Relaxed structures from a DFT study of these cases:
- the reaction O-H* + MoOCl4 → O-MoOCl3* + HCl at a full inhibitor layer of bis(dimethylamino)dimethylsilane (bound by SiMe2(NMe2)2 + H* → SiC4H12N* + C2H7N; 2.1 per nm²), less one molecule per cell, on amorphous SiO2 with 4.1 OH per nm²
- MoOCl4 adsorbed on a full inhibitor layer of bis(dimethylamino)dimethylsilane (bound by SiMe2(NMe2)2 + H* → SiC4H12N* + C2H7N; 2.1 per nm²), less one molecule per cell, on amorphous SiO2 with 4.1 OH per nm²
- the reaction O-[C4H12NSi]* + MoOCl4 → O-MoCl4(O[C4H12NSi])* at a full inhibitor layer of bis(dimethylamino)dimethylsilane (bound by SiMe2(NMe2)2 + H* → SiC4H12N* + C2H7N; 2.1 per nm²), less one molecule per cell, on amorphous SiO2 with 4.1 OH per nm²
- the reaction O-[C4H12NSi]* + MoOCl4 → O-MoCl4(O[C4H12NSi])* at a full inhibitor layer of bis(dimethylamino)dimethylsilane (bound by SiMe2(NMe2)2 + H* → SiC4H12N* + C2H7N; 2.1 per nm²) on amorphous SiO2 with 4.1 OH per nm²
- the reaction O-H* + MoOCl4 → O-MoOCl3* + HCl at a full inhibitor layer of bis(dimethylamino)dimethylsilane (bound by SiMe2(NMe2)2 + H* → SiC4H12N* + C2H7N; 2.1 per nm²) on amorphous SiO2 with 4.1 OH per nm²
- MoOCl4 adsorbed on a full inhibitor layer of bis(dimethylamino)dimethylsilane (bound by SiMe2(NMe2)2 + H* → SiC4H12N* + C2H7N; 2.1 per nm²) on amorphous SiO2 with 4.1 OH per nm²

They can include metastable forms and reference structures, such as a clean host or a free molecule. Learned potentials proposed many of the starting structures, and made any amorphous part.

A slab (C8Cl4H34MoN2O61Si31), relaxed in r2SCAN+rVV10 with the first 34 atoms held:
141
Lattice="12.0481 0 0 -0.1842 12.0409 0 0 0 27.5" pbc="T T F"
H 6.495 8.504 6
H 1.397 2.37 6.221
H 5.891 4.253 6.189
H 11.44 11.547 6.235
O 0.269 11.591 6.618
O 0.771 2.226 6.933
O 8.161 3.645 7.092
H 10.633 4.226 7.212
Si 6.606 3.958 7.436
Si 6.571 8.685 7.449
Si 0.771 0.764 7.654
O 7.192 10.182 7.743
H 2.94 4.14 7.884
Si 9.444 3.98 8.027
O 5.941 2.668 8.148
O 7.549 7.546 8.092
O 5.076 8.57 8.086
O 2.237 0.405 8.21
O 6.488 5.182 8.481
O 9.145 0.083 8.704
O 11.695 0.874 8.784
O 9.067 5.368 8.81
O 3.884 10.753 8.875
O 9.703 2.679 8.951
Si 7.654 6.183 8.968
Si 7.948 10.878 9
Si 3.326 0.06 9.347
Si 10.2 1.178 9.301
Si 4.285 9.267 9.312
O 8.806 9.659 9.647
O 2.968 8.441 9.835
O 6.863 11.426 10.101
O 5.329 9.28 10.562
O 2.308 11.819 10.685
Si 3.005 4.297 9.331
O 2.996 5.893 9.468
O 4.468 1.167 9.659
Si 5.359 2.519 9.665
O 4.377 3.751 9.986
O 1.799 3.602 10.163
O 7.311 6.461 10.518
Si 2.848 7.025 10.577
O 6.521 2.634 10.8
O 10.341 1.089 10.9
Si 9.18 9.481 11.223
O 1.41 6.813 11.298
O 11.722 3.268 11.548
O 10.658 10.025 11.501
O 4.138 7.033 11.575
O 9.036 3.174 11.748
Si 1.287 3.315 11.676
O 9.006 7.968 11.749
Si 7.087 11.498 11.709
Si 10.443 2.356 11.917
Si 4.983 8.393 11.916
O 7.948 0.868 12.033
Si 7.603 2.442 11.993
Si 7.678 7.061 11.963
Si 2.002 0.296 12.131
O 8.148 10.356 12.11
O 1.97 1.932 12.223
O 0.307 11.845 12.332
O 6.41 7.93 12.525
O 1.656 4.585 12.654
Si 1.136 6.132 12.747
O 5.842 11.346 12.731
Si 11.433 10.616 12.788
O 4.007 9.24 12.882
O 7.989 5.891 13.018
O 2.735 11.591 13.241
O 11.653 6.186 13.299
O 0.308 9.379 13.271
O 10.727 1.81 13.396
H 5.055 5.616 13.384
O 7.103 2.788 13.497
O 1.9 7.159 13.77
O 10.406 11.22 13.909
Si 3.368 10.275 13.953
H 4.94 4.032 14.145
C 4.758 5.098 14.297
Si 1.131 8.496 14.347
H 3.684 5.254 14.415
Si 5.933 11.331 14.391
Si 10.302 0.699 14.487
Si 8.556 5.608 14.506
H 7.961 10.381 14.471
O 9.324 4.174 14.557
O 8.731 0.946 14.762
Si 7.401 1.878 14.844
O 6.198 0.8 14.932
Si 11.243 6.548 14.854
O 9.639 6.766 14.91
O 2.292 9.479 14.888
O 7.102 10.341 14.901
O 4.538 10.741 14.947
H 10.168 4.133 15.028
O -0.008 7.894 15.345
H 5.821 8.166 15.31
O 7.328 5.559 15.552
O 11.139 0.974 15.831
O 11.677 5.3 15.79
Si 5.679 5.754 15.756
H 7.537 3.704 16.096
C 5.392 7.545 16.1
Cl 2.492 0.996 16.165
O 7.337 2.764 16.184
H 3.746 3.675 16.208
H 4.323 7.764 16.167
H 11.637 0.269 16.267
H 2.454 5.607 16.819
H 5.853 7.866 17.037
H 4.932 2.697 17.09
C 4.373 3.651 17.096
N 5.256 4.786 17.139
H 0.763 2.965 17.286
H 1.758 7.163 17.265
Cl 0.501 10.703 17.34
Si 0.099 5.32 17.408
C 1.777 6.102 17.518
H 8.983 6.554 17.736
H 11.148 3.082 17.815
C 0.084 3.543 17.917
H 9.475 4.862 17.907
H 3.722 3.632 17.979
Mo 2.531 11.707 18.017
Cl 4.928 0.236 18.072
H 10.677 8.347 18.221
C 9.609 5.865 18.32
N 11.004 6.259 18.287
C 6.005 4.9 18.37
H 6.579 5.827 18.387
H 6.703 4.059 18.488
H 2.211 6.007 18.517
Cl 3.11 9.59 18.697
C 11.228 7.594 18.801
H 0.235 7.855 18.767
H 0.403 3.434 18.955
H 5.33 4.892 19.233
O 2.158 0.513 19.32
H 9.227 5.855 19.349
H 10.893 7.668 19.843

A slab (C8Cl4H34MoN2O61Si31), relaxed in r2SCAN+rVV10 with the first 34 atoms held:
141
Lattice="12.0481 0 0 -0.1842 12.0409 0 0 0 27.5" pbc="T T F"
H 6.495 8.504 6
H 1.397 2.37 6.221
H 5.891 4.253 6.189
H 11.44 11.547 6.235
O 0.269 11.591 6.618
O 0.771 2.226 6.933
O 8.161 3.645 7.092
H 10.633 4.226 7.212
Si 6.606 3.958 7.436
Si 6.571 8.685 7.449
Si 0.771 0.764 7.654
O 7.192 10.182 7.743
H 2.94 4.14 7.884
Si 9.444 3.98 8.027
O 5.941 2.668 8.148
O 7.549 7.546 8.092
O 5.076 8.57 8.086
O 2.237 0.405 8.21
O 6.488 5.182 8.481
O 9.145 0.083 8.704
O 11.695 0.874 8.784
O 9.067 5.368 8.81
O 3.884 10.753 8.875
O 9.703 2.679 8.951
Si 7.654 6.183 8.968
Si 7.948 10.878 9
Si 3.326 0.06 9.347
Si 10.2 1.178 9.301
Si 4.285 9.267 9.312
O 8.806 9.659 9.647
O 2.968 8.441 9.835
O 6.863 11.426 10.101
O 5.329 9.28 10.562
O 2.308 11.819 10.685
Si 3.007 4.299 9.331
O 3.003 5.895 9.465
O 4.469 1.166 9.659
Si 5.359 2.519 9.664
O 4.376 3.75 9.987
O 1.798 3.608 10.162
O 7.312 6.457 10.519
Si 2.849 7.025 10.576
O 6.526 2.639 10.792
O 10.343 1.092 10.901
Si 9.179 9.483 11.225
O 1.409 6.811 11.291
O 11.724 3.27 11.548
O 10.654 10.032 11.504
O 4.136 7.032 11.577
Si 1.289 3.318 11.675
O 9.005 7.969 11.748
Si 7.086 11.5 11.709
O 9.04 3.181 11.759
Si 10.445 2.358 11.918
Si 4.982 8.393 11.917
O 7.953 0.871 12.022
Si 7.605 2.443 11.987
Si 7.679 7.059 11.963
Si 2.002 0.298 12.131
O 8.143 10.354 12.111
O 1.972 1.935 12.219
O 0.305 11.851 12.332
O 6.408 7.923 12.527
O 1.655 4.589 12.655
Si 1.134 6.135 12.742
O 5.843 11.355 12.734
Si 11.429 10.626 12.791
O 4.007 9.241 12.88
O 8.001 5.889 13.019
O 2.737 11.591 13.235
O 11.648 6.188 13.292
O 0.297 9.384 13.276
O 10.721 1.828 13.405
H 5.02 5.551 13.367
O 7.092 2.786 13.485
O 1.895 7.164 13.765
O 10.401 11.236 13.906
Si 3.366 10.279 13.952
H 4.983 3.987 14.178
C 4.747 5.046 14.295
Si 1.129 8.503 14.347
H 3.666 5.152 14.407
Si 5.925 11.336 14.395
Si 10.291 0.711 14.492
Si 8.513 5.68 14.54
H 7.959 10.394 14.486
O 8.714 0.955 14.742
O 9.211 4.215 14.742
Si 7.378 1.874 14.831
Si 11.24 6.562 14.844
O 6.171 0.809 14.931
O 9.641 6.806 14.892
O 2.292 9.481 14.883
O 7.096 10.353 14.91
O 4.535 10.737 14.946
H 10.128 4.196 15.056
O -0.001 7.892 15.347
H 5.59 8.204 15.328
O 7.269 5.772 15.551
Si 5.627 5.801 15.729
O 11.643 5.301 15.776
O 11.091 0.987 15.852
H 7.924 3.518 16.137
C 5.163 7.549 16.092
H 4.081 7.692 16.106
Cl 2.471 1.008 16.154
O 7.306 2.778 16.166
H 11.64 0.306 16.271
H 3.792 3.637 16.26
H 2.427 5.593 16.718
N 5.289 4.8 17.146
H 5.554 7.893 17.052
H 4.988 2.722 17.192
C 4.412 3.663 17.152
H 1.771 7.143 17.247
H 0.745 2.949 17.261
Cl 0.428 10.71 17.286
Si 0.098 5.309 17.386
C 1.787 6.074 17.462
H 11.135 3.076 17.801
H 9.011 6.614 17.758
C 0.074 3.534 17.895
H 9.473 4.907 17.874
H 3.765 3.675 18.038
Mo 2.459 11.699 18.028
Cl 4.89 0.185 18.084
H 6.654 5.884 18.305
C 9.628 5.896 18.315
N 11.028 6.264 18.279
H 10.746 8.358 18.277
C 6.044 4.982 18.36
H 2.256 5.939 18.44
H 6.703 4.12 18.529
Cl 3.016 9.558 18.706
C 11.285 7.578 18.832
H 0.296 7.821 18.798
H 0.399 3.423 18.931
H 5.372 5.057 19.223
O 2.085 0.51 19.328
H 9.256 5.862 19.347
H 10.956 7.626 19.877

A slab (C8Cl4H34MoN2O61Si31), relaxed in r2SCAN+rVV10 with the first 34 atoms held:
141
Lattice="12.0481 0 0 -0.1842 12.0409 0 0 0 27.5" pbc="T T F"
H 6.495 8.504 6
H 1.397 2.37 6.221
H 5.891 4.253 6.189
H 11.44 11.547 6.235
O 0.269 11.591 6.618
O 0.771 2.226 6.933
O 8.161 3.645 7.092
H 10.633 4.226 7.212
Si 6.606 3.958 7.436
Si 6.571 8.685 7.449
Si 0.771 0.764 7.654
O 7.192 10.182 7.743
H 2.94 4.14 7.884
Si 9.444 3.98 8.027
O 5.941 2.668 8.148
O 7.549 7.546 8.092
O 5.076 8.57 8.086
O 2.237 0.405 8.21
O 6.488 5.182 8.481
O 9.145 0.083 8.704
O 11.695 0.874 8.784
O 9.067 5.368 8.81
O 3.884 10.753 8.875
O 9.703 2.679 8.951
Si 7.654 6.183 8.968
Si 7.948 10.878 9
Si 3.326 0.06 9.347
Si 10.2 1.178 9.301
Si 4.285 9.267 9.312
O 8.806 9.659 9.647
O 2.968 8.441 9.835
O 6.863 11.426 10.101
O 5.329 9.28 10.562
O 2.308 11.819 10.685
Si 3.017 4.303 9.334
O 3.027 5.897 9.476
O 4.476 1.162 9.664
Si 5.366 2.514 9.664
O 4.383 3.741 9.993
O 1.802 3.618 10.163
O 7.308 6.46 10.52
Si 2.853 7.028 10.586
O 6.556 2.64 10.781
O 10.339 1.068 10.902
Si 9.196 9.467 11.213
O 1.408 6.802 11.287
O 10.691 9.993 11.435
O 11.741 3.235 11.565
O 4.126 7.045 11.602
Si 1.309 3.324 11.68
O 9.007 7.956 11.736
Si 7.101 11.471 11.716
Si 10.496 2.293 11.944
O 9.079 3.142 11.854
Si 4.962 8.417 11.926
O 7.962 0.853 12.021
Si 7.607 2.414 11.991
Si 7.65 7.095 11.964
Si 2.005 0.307 12.127
O 8.18 10.352 12.096
O 1.993 1.942 12.219
O 0.302 11.864 12.282
O 6.403 7.991 12.512
O 1.662 4.592 12.658
Si 1.135 6.141 12.747
Si 11.458 10.602 12.715
O 5.875 11.337 12.763
O 3.976 9.286 12.859
O 7.907 5.956 13.063
O 0.359 9.393 13.202
O 11.654 6.195 13.298
O 2.71 11.627 13.27
O 10.773 1.776 13.443
O 7.088 2.762 13.49
H 9.356 3.919 13.519
O 1.908 7.166 13.76
O 10.396 11.202 13.795
Si 3.347 10.297 13.962
Si 1.137 8.511 14.319
O 9.355 4.254 14.426
Si 5.936 11.31 14.426
Si 10.293 0.62 14.469
Si 8.561 5.666 14.517
O 8.732 0.919 14.749
Si 7.403 1.861 14.828
Si 11.237 6.582 14.854
O 9.641 6.827 14.895
O 2.277 9.495 14.886
O 4.521 10.754 14.945
O 6.217 0.784 14.977
H 4.572 6.414 15.003
H 5.646 7.815 14.987
O 7.054 10.289 14.961
H 7.956 10.558 15.167
H 2.126 3.745 15.29
O -0.018 7.946 15.301
C 5.123 7.11 15.639
O 7.458 5.516 15.675
H 0.778 2.716 15.799
O 11.677 5.407 15.839
O 11.106 0.695 15.87
H 7.471 3.751 16.067
O 7.441 2.778 16.159
C 1.541 3.415 16.154
H 4.407 7.687 16.228
H 4.221 4.534 16.459
H 2.437 6.538 16.536
Cl 9.773 10.151 16.638
Si 6.397 6.311 16.722
H 2.205 2.872 16.829
Si 0.705 4.863 16.952
H 7.599 8.407 16.988
O 0.709 11.005 17.05
H 5.134 3.191 17.168
H 10.032 4.059 17.21
C 4.722 4.19 17.363
C 1.869 6.234 17.418
Mo 11.318 11.719 17.44
H 8.198 1.861 17.458
C 7.378 7.571 17.655
N 5.745 5.132 17.773
H 1.311 7.104 17.773
H 8.334 7.192 18.022
H 3.962 4.084 18.147
C 10.326 4.325 18.226
H 2.595 5.956 18.183
Cl 8.629 0.969 18.324
N 11.767 4.451 18.325
H 9.824 5.265 18.501
H 6.818 7.97 18.503
Cl 0.098 1.545 18.556
H 9.97 3.545 18.906
H 6.915 3.743 18.874
C 6.419 4.718 18.99
H 7.169 5.451 19.287
Cl 10.861 10.739 19.492
C 0.187 4.632 19.681
H 1.276 4.642 19.718
H 5.7 4.622 19.813
H 11.869 5.575 20.112
H 11.88 3.816 20.319

A slab (C8Cl4H34MoN2O61Si31), relaxed in r2SCAN+rVV10 with the first 34 atoms held:
141
Lattice="12.0481 0 0 -0.1842 12.0409 0 0 0 27.5" pbc="T T F"
H 6.495 8.504 6
H 1.397 2.37 6.221
H 5.891 4.253 6.189
H 11.44 11.547 6.235
O 0.269 11.591 6.618
O 0.771 2.226 6.933
O 8.161 3.645 7.092
H 10.633 4.226 7.212
Si 6.606 3.958 7.436
Si 6.571 8.685 7.449
Si 0.771 0.764 7.654
O 7.192 10.182 7.743
H 2.94 4.14 7.884
Si 9.444 3.98 8.027
O 5.941 2.668 8.148
O 7.549 7.546 8.092
O 5.076 8.57 8.086
O 2.237 0.405 8.21
O 6.488 5.182 8.481
O 9.145 0.083 8.704
O 11.695 0.874 8.784
O 9.067 5.368 8.81
O 3.884 10.753 8.875
O 9.703 2.679 8.951
Si 7.654 6.183 8.968
Si 7.948 10.878 9
Si 3.326 0.06 9.347
Si 10.2 1.178 9.301
Si 4.285 9.267 9.312
O 8.806 9.659 9.647
O 2.968 8.441 9.835
O 6.863 11.426 10.101
O 5.329 9.28 10.562
O 2.308 11.819 10.685
Si 3.018 4.303 9.334
O 3.03 5.897 9.473
O 4.476 1.162 9.664
Si 5.367 2.513 9.664
O 4.382 3.74 9.993
O 1.802 3.621 10.165
O 7.308 6.46 10.52
Si 2.854 7.027 10.584
O 6.557 2.64 10.781
O 10.337 1.067 10.902
Si 9.195 9.468 11.213
O 1.408 6.8 11.283
O 10.69 9.993 11.437
O 11.74 3.232 11.565
O 4.126 7.045 11.602
Si 1.307 3.323 11.681
O 9.007 7.956 11.737
Si 7.1 11.469 11.716
Si 10.495 2.289 11.947
O 9.079 3.141 11.858
Si 4.961 8.417 11.925
O 7.959 0.852 12.022
Si 7.606 2.413 11.992
Si 7.649 7.095 11.964
Si 2.004 0.307 12.127
O 8.178 10.351 12.096
O 1.994 1.943 12.219
O 0.301 11.866 12.28
O 6.402 7.991 12.513
O 1.656 4.592 12.661
Si 1.131 6.142 12.743
Si 11.455 10.605 12.716
O 5.873 11.334 12.762
O 3.973 9.284 12.858
O 7.905 5.956 13.063
O 0.358 9.394 13.202
O 11.648 6.202 13.287
O 2.708 11.626 13.27
O 10.773 1.775 13.445
O 7.085 2.761 13.49
H 9.351 3.912 13.523
O 1.903 7.163 13.76
O 10.397 11.204 13.799
Si 3.345 10.296 13.961
Si 1.135 8.512 14.317
O 9.352 4.253 14.428
Si 5.936 11.307 14.425
Si 10.297 0.621 14.48
Si 8.556 5.665 14.516
O 8.732 0.921 14.75
Si 7.402 1.858 14.827
Si 11.234 6.586 14.843
O 9.638 6.824 14.897
O 2.277 9.491 14.886
O 4.52 10.752 14.944
O 6.216 0.78 14.976
H 4.569 6.41 15.003
H 5.639 7.814 14.99
O 7.053 10.285 14.958
H 7.952 10.554 15.176
H 2.123 3.714 15.286
O -0.02 7.945 15.299
C 5.117 7.107 15.641
O 7.455 5.516 15.676
H 0.77 2.695 15.805
O 11.683 5.403 15.819
O 11.105 0.704 15.878
H 7.462 3.752 16.062
O 7.431 2.779 16.157
C 1.537 3.394 16.152
H 4.399 7.682 16.23
H 4.218 4.53 16.458
H 2.436 6.532 16.538
Cl 9.753 10.15 16.638
Si 6.392 6.31 16.723
H 2.196 2.857 16.835
Si 0.709 4.857 16.926
H 7.601 8.401 16.988
O 0.703 10.969 17.05
H 5.133 3.188 17.168
H 10.048 4.01 17.155
C 4.719 4.186 17.363
C 1.864 6.223 17.417
Mo 11.318 11.695 17.441
H 8.163 1.864 17.472
C 7.372 7.569 17.657
N 5.74 5.13 17.774
H 1.305 7.091 17.773
H 8.323 7.19 18.034
H 3.959 4.078 18.147
C 10.314 4.29 18.174
H 2.588 5.94 18.182
N 11.747 4.454 18.301
Cl 8.599 0.989 18.351
H 9.79 5.224 18.426
H 6.806 7.975 18.499
Cl 0.119 1.531 18.562
H 9.964 3.511 18.857
H 6.921 3.743 18.868
C 6.416 4.713 18.989
H 7.159 5.451 19.292
Cl 10.843 10.745 19.506
C 0.155 4.609 19.661
H 1.243 4.63 19.707
H 5.697 4.605 19.81
H 11.821 5.539 20.104
H 11.848 3.777 20.278

A slab (C8Cl3H33MoN2O61Si31), relaxed in r2SCAN+rVV10 with the first 34 atoms held:
139
Lattice="12.0481 0 0 -0.1842 12.0409 0 0 0 27.5" pbc="T T F"
H 6.495 8.504 6
H 1.397 2.37 6.221
H 5.891 4.253 6.189
H 11.44 11.547 6.235
O 0.269 11.591 6.618
O 0.771 2.226 6.933
O 8.161 3.645 7.092
H 10.633 4.226 7.212
Si 6.606 3.958 7.436
Si 6.571 8.685 7.449
Si 0.771 0.764 7.654
O 7.192 10.182 7.743
H 2.94 4.14 7.884
Si 9.444 3.98 8.027
O 5.941 2.668 8.148
O 7.549 7.546 8.092
O 5.076 8.57 8.086
O 2.237 0.405 8.21
O 6.488 5.182 8.481
O 9.145 0.083 8.704
O 11.695 0.874 8.784
O 9.067 5.368 8.81
O 3.884 10.753 8.875
O 9.703 2.679 8.951
Si 7.654 6.183 8.968
Si 7.948 10.878 9
Si 3.326 0.06 9.347
Si 10.2 1.178 9.301
Si 4.285 9.267 9.312
O 8.806 9.659 9.647
O 2.968 8.441 9.835
O 6.863 11.426 10.101
O 5.329 9.28 10.562
O 2.308 11.819 10.685
Si 3.028 4.295 9.331
O 3.036 5.89 9.465
O 4.475 1.161 9.661
Si 5.37 2.509 9.664
O 4.395 3.742 9.994
O 1.818 3.588 10.146
O 7.311 6.459 10.521
Si 2.857 7.022 10.573
O 6.565 2.613 10.773
O 10.346 1.081 10.901
Si 9.185 9.473 11.219
O 1.406 6.789 11.261
O 11.744 3.261 11.534
O 10.662 10.021 11.496
O 4.131 7.039 11.59
Si 1.316 3.312 11.664
O 9.006 7.963 11.736
Si 7.089 11.487 11.709
Si 10.494 2.327 11.921
O 9.066 3.153 11.851
Si 4.966 8.407 11.924
O 7.98 0.848 12.034
Si 7.6 2.409 12.002
Si 7.656 7.086 11.965
Si 2.005 0.284 12.14
O 8.144 10.34 12.108
O 1.967 1.92 12.217
O 0.312 11.82 12.349
O 6.406 7.978 12.517
O 1.703 4.581 12.625
Si 1.164 6.125 12.726
O 5.847 11.362 12.733
Si 11.41 10.609 12.801
O 3.989 9.269 12.872
O 7.947 5.96 13.061
O 11.694 6.132 13.301
O 0.237 9.367 13.343
O 2.735 11.608 13.269
O 10.791 1.812 13.411
O 7.046 2.765 13.475
H 9.291 3.879 13.564
O 1.932 7.181 13.709
O 10.33 11.252 13.856
Si 3.362 10.281 13.977
H 7.906 10.25 14.295
Si 1.136 8.472 14.357
Si 5.943 11.324 14.395
Si 10.268 0.716 14.474
O 9.275 4.217 14.47
Si 8.564 5.674 14.534
O 8.742 1.08 14.801
Si 7.346 1.93 14.873
Si 11.297 6.462 14.873
O 9.711 6.772 14.904
O 2.275 9.483 14.889
O 7.138 10.345 14.869
O 6.219 0.778 14.969
O 4.551 10.735 14.951
H 5.569 8.041 15.214
H 1.534 2.929 15.284
H 2.614 4.336 15.303
H 4.593 6.578 15.357
O 0.079 7.783 15.371
O 7.438 5.645 15.672
O 11.164 0.82 15.826
O 11.693 5.23 15.806
C 2.016 3.668 15.929
C 5.173 7.31 15.924
H 7.314 3.825 16.065
O 7.208 2.865 16.163
H 2.698 3.131 16.591
H 4.499 7.843 16.598
O 11.485 10.212 16.637
H 8.011 8.552 16.72
Si 6.605 6.55 16.827
H 10 3.787 16.927
Si 0.731 4.61 16.873
Cl 1.745 0.412 17.02
H 4.233 5.065 17.152
H 2.096 6.65 17.21
Mo 11.439 11.738 17.272
C 7.793 7.809 17.49
H 5.145 3.626 17.645
C 1.477 6.012 17.847
H 8.744 7.367 17.796
C 10.396 3.617 17.928
N 11.845 3.573 17.901
C 4.895 4.66 17.917
Cl 9.233 11.932 17.933
N 6.079 5.487 18.055
H 9.992 2.667 18.292
H 0.689 6.637 18.274
H 7.369 8.337 18.346
H 10.017 4.409 18.596
H 2.105 5.655 18.665
H 7.347 3.998 18.878
H 4.339 4.635 18.863
H 1.472 3.022 19.047
C 6.968 5.006 19.096
C 0.396 3.178 19.161
H 7.819 5.677 19.217
H -0.031 2.236 19.516
Cl -0.129 11.485 19.52
H 0.238 3.93 19.95
H 6.44 4.963 20.056

A slab (C8Cl3H33MoN2O61Si31), relaxed in r2SCAN+rVV10 with the first 34 atoms held:
139
Lattice="12.0481 0 0 -0.1842 12.0409 0 0 0 27.5" pbc="T T F"
H 6.495 8.504 6
H 1.397 2.37 6.221
H 5.891 4.253 6.189
H 11.44 11.547 6.235
O 0.269 11.591 6.618
O 0.771 2.226 6.933
O 8.161 3.645 7.092
H 10.633 4.226 7.212
Si 6.606 3.958 7.436
Si 6.571 8.685 7.449
Si 0.771 0.764 7.654
O 7.192 10.182 7.743
H 2.94 4.14 7.884
Si 9.444 3.98 8.027
O 5.941 2.668 8.148
O 7.549 7.546 8.092
O 5.076 8.57 8.086
O 2.237 0.405 8.21
O 6.488 5.182 8.481
O 9.145 0.083 8.704
O 11.695 0.874 8.784
O 9.067 5.368 8.81
O 3.884 10.753 8.875
O 9.703 2.679 8.951
Si 7.654 6.183 8.968
Si 7.948 10.878 9
Si 3.326 0.06 9.347
Si 10.2 1.178 9.301
Si 4.285 9.267 9.312
O 8.806 9.659 9.647
O 2.968 8.441 9.835
O 6.863 11.426 10.101
O 5.329 9.28 10.562
O 2.308 11.819 10.685
Si 3.026 4.295 9.331
O 3.023 5.89 9.473
O 4.474 1.163 9.662
Si 5.37 2.511 9.665
O 4.395 3.745 9.993
O 1.817 3.584 10.145
O 7.309 6.46 10.519
Si 2.852 7.025 10.579
O 6.564 2.62 10.775
O 10.345 1.08 10.901
Si 9.184 9.476 11.22
O 1.404 6.798 11.276
O 11.745 3.261 11.535
O 10.662 10.021 11.495
O 4.128 7.04 11.593
Si 1.316 3.311 11.663
O 9.005 7.963 11.736
Si 7.091 11.487 11.71
Si 10.496 2.324 11.922
O 9.07 3.154 11.854
Si 4.966 8.408 11.924
O 7.977 0.851 12.032
Si 7.603 2.413 12.002
Si 7.656 7.088 11.962
Si 2.004 0.285 12.139
O 8.148 10.344 12.106
O 1.97 1.921 12.219
O 0.309 11.826 12.344
O 6.404 7.974 12.517
O 1.705 4.581 12.624
Si 1.163 6.122 12.736
O 5.85 11.364 12.737
Si 11.414 10.61 12.798
O 3.99 9.271 12.87
O 7.946 5.953 13.052
O 11.695 6.115 13.32
O 0.256 9.37 13.322
O 2.731 11.609 13.27
O 10.797 1.809 13.411
O 7.058 2.771 13.479
H 9.311 3.875 13.581
O 1.926 7.175 13.729
O 10.342 11.244 13.866
Si 3.364 10.284 13.974
Si 1.136 8.482 14.356
Si 5.946 11.323 14.398
Si 10.291 0.713 14.486
O 9.291 4.228 14.481
Si 8.561 5.677 14.524
H 7.989 10.383 14.495
O 8.755 1.071 14.791
Si 7.362 1.925 14.87
Si 11.281 6.484 14.877
O 9.696 6.787 14.895
O 2.283 9.482 14.889
O 7.112 10.319 14.886
O 4.552 10.737 14.949
O 6.23 0.78 14.966
H 5.547 8.031 15.224
H 1.567 3.069 15.315
H 2.625 4.494 15.285
H 4.568 6.575 15.407
O 0.058 7.81 15.36
O 7.431 5.647 15.661
O 11.201 0.834 15.82
C 2.057 3.823 15.936
O 11.671 5.283 15.864
C 5.165 7.31 15.952
H 7.325 3.82 16.053
O 7.238 2.86 16.164
H 2.763 3.304 16.585
H 4.511 7.856 16.636
O -0.143 10.247 16.64
H 8.014 8.565 16.688
Si 6.619 6.559 16.822
H 10.191 3.63 16.939
Si 0.787 4.769 16.897
H 2.147 6.81 17.117
H 4.238 5.111 17.245
Cl 1.652 0.75 17.307
Mo 11.471 11.716 17.265
C 7.812 7.822 17.463
Cl 9.183 11.433 17.549
H 5.152 3.65 17.666
C 1.531 6.218 17.798
H 8.77 7.389 17.757
C 10.576 3.423 17.935
N 11.976 3.76 18.031
C 4.928 4.682 17.97
N 6.125 5.492 18.067
H 10.412 2.361 18.158
H 0.751 6.874 18.192
H 7.398 8.352 18.323
H 2.167 5.906 18.627
H 9.984 3.987 18.672
H 7.398 3.97 18.814
H 4.416 4.642 18.941
C 7.058 4.987 19.056
H 7.931 5.636 19.128
C 0.556 3.371 19.269
H 1.622 3.6 19.253
H 0.45 2.294 19.446
Cl 11.618 11.608 19.568
H 6.585 4.952 20.045
H 0.102 3.893 20.123
